Relaxed surfaces of TiTa2Si6 (C222)

Miller indices refer to the conventional cell with roughly a = 4.8 Å, b = 8.3 Å, c = 6.5 Å. A slab's termination, or an adsorbate's site, needn't be the most stable one. Unless it was free, the lattice is the bulk crystal's, which may come from another functional.

A (001) slab with OH added as an adsorbate (HOSi36Ta12Ti6), relaxed in r2SCAN with the first 27 atoms held:
56
Lattice="-7.117 4.1254 0 -7.117 -4.1254 0 0 0 25.845" pbc="T T F"
Si -7.136 -2.706 6.174
Si -9.47 -1.419 6.174
Si -4.726 -1.419 6.174
Ti -11.862 0 6.189
Ti -7.117 0 6.189
Ti -2.372 0 6.189
Si -9.508 1.419 6.174
Si -4.764 1.419 6.174
Si -7.098 2.706 6.174
Ta -5.931 -2.063 8.405
Si -13.084 -0.637 8.35
Si -8.34 -0.637 8.35
Si -3.595 -0.637 8.35
Si -10.639 0.637 8.35
Si -5.894 0.637 8.35
Si -1.15 0.637 8.35
Ta -8.303 2.063 8.405
Ta -3.559 2.063 8.405
Ta -8.303 -2.063 10.566
Ta -3.559 -2.063 10.566
Si -10.646 -0.656 10.588
Si -5.902 -0.656 10.588
Si -1.157 -0.656 10.588
Si -13.077 0.656 10.588
Si -8.332 0.656 10.588
Si -3.588 0.656 10.588
Ta -5.931 2.063 10.566
Si -7.126 -2.842 12.762
Si -9.483 -1.285 12.764
Si -4.739 -1.285 12.76
Ti -11.863 -0.001 12.768
Ti -7.12 -0.007 12.77
Ti -2.37 0.003 12.767
Si -9.496 1.278 12.763
Si -4.752 1.286 12.764
Si -7.111 2.845 12.766
Ta -10.677 -2.058 14.935
Ta -5.934 -2.064 14.926
Si -13.096 -0.648 14.948
Si -3.593 -0.647 14.933
Si -10.629 0.653 14.941
Si -5.903 0.652 14.943
Ta -8.31 2.066 14.94
Si -8.272 -3.434 14.991
Si -8.338 -0.689 14.997
Ta -3.57 -2.055 17.033
Ta -5.925 2.063 17.047
Si -10.784 -0.674 17.191
Si -5.884 -0.681 17.187
Si -12.968 0.707 17.194
Si -8.277 0.746 17.213
Si -3.631 0.666 17.186
Si -8.321 3.399 17.204
Ta -8.267 -2.065 17.416
O -8.302 -2.057 19.317
H -7.603 -2.032 19.972

A (001) slab with OH added as an adsorbate (HOSi36Ta12Ti6), relaxed in r2SCAN with the first 27 atoms held:
56
Lattice="-7.117 4.1254 0 -7.117 -4.1254 0 0 0 25.845" pbc="T T F"
Si -10.729 -0.698 6.128
Si -5.984 -0.698 6.128
Si -1.24 -0.698 6.128
Si -12.994 0.698 6.128
Si -8.25 0.698 6.128
Si -3.505 0.698 6.128
Ta -8.303 -2.063 6.292
Ta -3.559 -2.063 6.292
Ta -5.931 2.063 6.292
Ta -5.931 -2.063 8.405
Si -13.088 -0.658 8.405
Si -8.343 -0.658 8.405
Si -3.599 -0.658 8.405
Si -10.635 0.658 8.405
Si -5.891 0.658 8.405
Si -1.146 0.658 8.405
Ta -8.303 2.063 8.405
Ta -3.559 2.063 8.405
Si -7.117 -2.84 10.588
Si -9.489 -1.286 10.588
Si -4.745 -1.286 10.588
Ti -11.862 0 10.588
Ti -7.117 0 10.588
Ti -2.372 0 10.588
Si -9.489 1.286 10.588
Si -4.745 1.286 10.588
Si -7.117 2.84 10.588
Si -5.897 -0.655 12.746
Ta -8.299 -2.057 12.8
Si -10.645 -0.656 12.769
Si -1.153 -0.643 12.761
Si -13.079 0.639 12.753
Si -8.34 0.655 12.754
Si -3.589 0.657 12.768
Ta -10.678 2.057 12.801
Ta -5.934 2.06 12.793
Ta -5.915 -2.079 14.916
Ta -8.323 2.079 14.94
Ta -10.667 -2.065 14.979
Si -13.074 -0.643 15.019
Si -8.334 -0.62 14.986
Si -3.6 -0.643 15
Si -10.653 0.632 15.03
Si -5.904 0.625 14.968
Si -1.143 0.651 15.013
Si -9.32 -1.406 17.136
Si -4.744 -1.407 17.15
Ti -2.392 0.018 17.138
Si -4.902 1.357 17.101
Si -7.052 -2.678 17.185
Ti -7.108 0.008 17.176
Si -9.463 1.427 17.195
Si -7.189 2.707 17.203
Ti -11.86 -0.022 17.402
O -11.792 -0.081 19.223
H -12.04 0.501 19.942

A (201) slab with OH added as an adsorbate (HOSi24Ta8Ti4), relaxed in r2SCAN with the first 18 atoms held:
38
Lattice="8.1016 0 0 3.9002 7.101 0 0 0 22.4029" pbc="T T F"
Si 9.18 6.241 6.204
Si 3.702 1.504 6.353
Ta 2.416 3.869 6.398
Ti 7.485 4.343 6.63
Si 6.077 6.541 6.57
Si 8.714 2.071 6.671
Si 4.963 3.648 6.889
Si 3.5 6.104 6.879
Ta 6.275 1.346 7.062
Si 2.466 2.208 8.44
Si 9.122 4.678 8.529
Ta 7.767 7.011 8.505
Ti 0.682 0.376 8.73
Si 6.047 5.052 8.772
Si 7.37 2.868 8.859
Si 4.955 2.208 9.172
Ta 3.518 4.491 9.153
Si 10.257 6.854 9.224
Si 2.384 0.675 10.735
Ta 9.163 3.025 10.726
Si 7.763 5.367 10.68
Si 7.463 1.093 11.134
Si 4.522 5.97 11.062
Ti 6.024 3.547 11.163
Ta 4.92 0.533 11.37
Si 10.194 5.301 11.418
Si 3.552 2.859 11.474
Ta 6.404 6.199 12.844
Si 1.128 1.371 12.976
Si 7.799 3.872 12.975
Si 4.576 4.397 13.213
Si 6.109 1.818 13.345
Ti 11.295 6.62 13.279
Si 3.65 1.412 13.538
Si 8.838 6.159 13.692
Ta 2.126 3.66 13.781
O 1.976 3.571 15.661
H 9.482 3.405 16.39
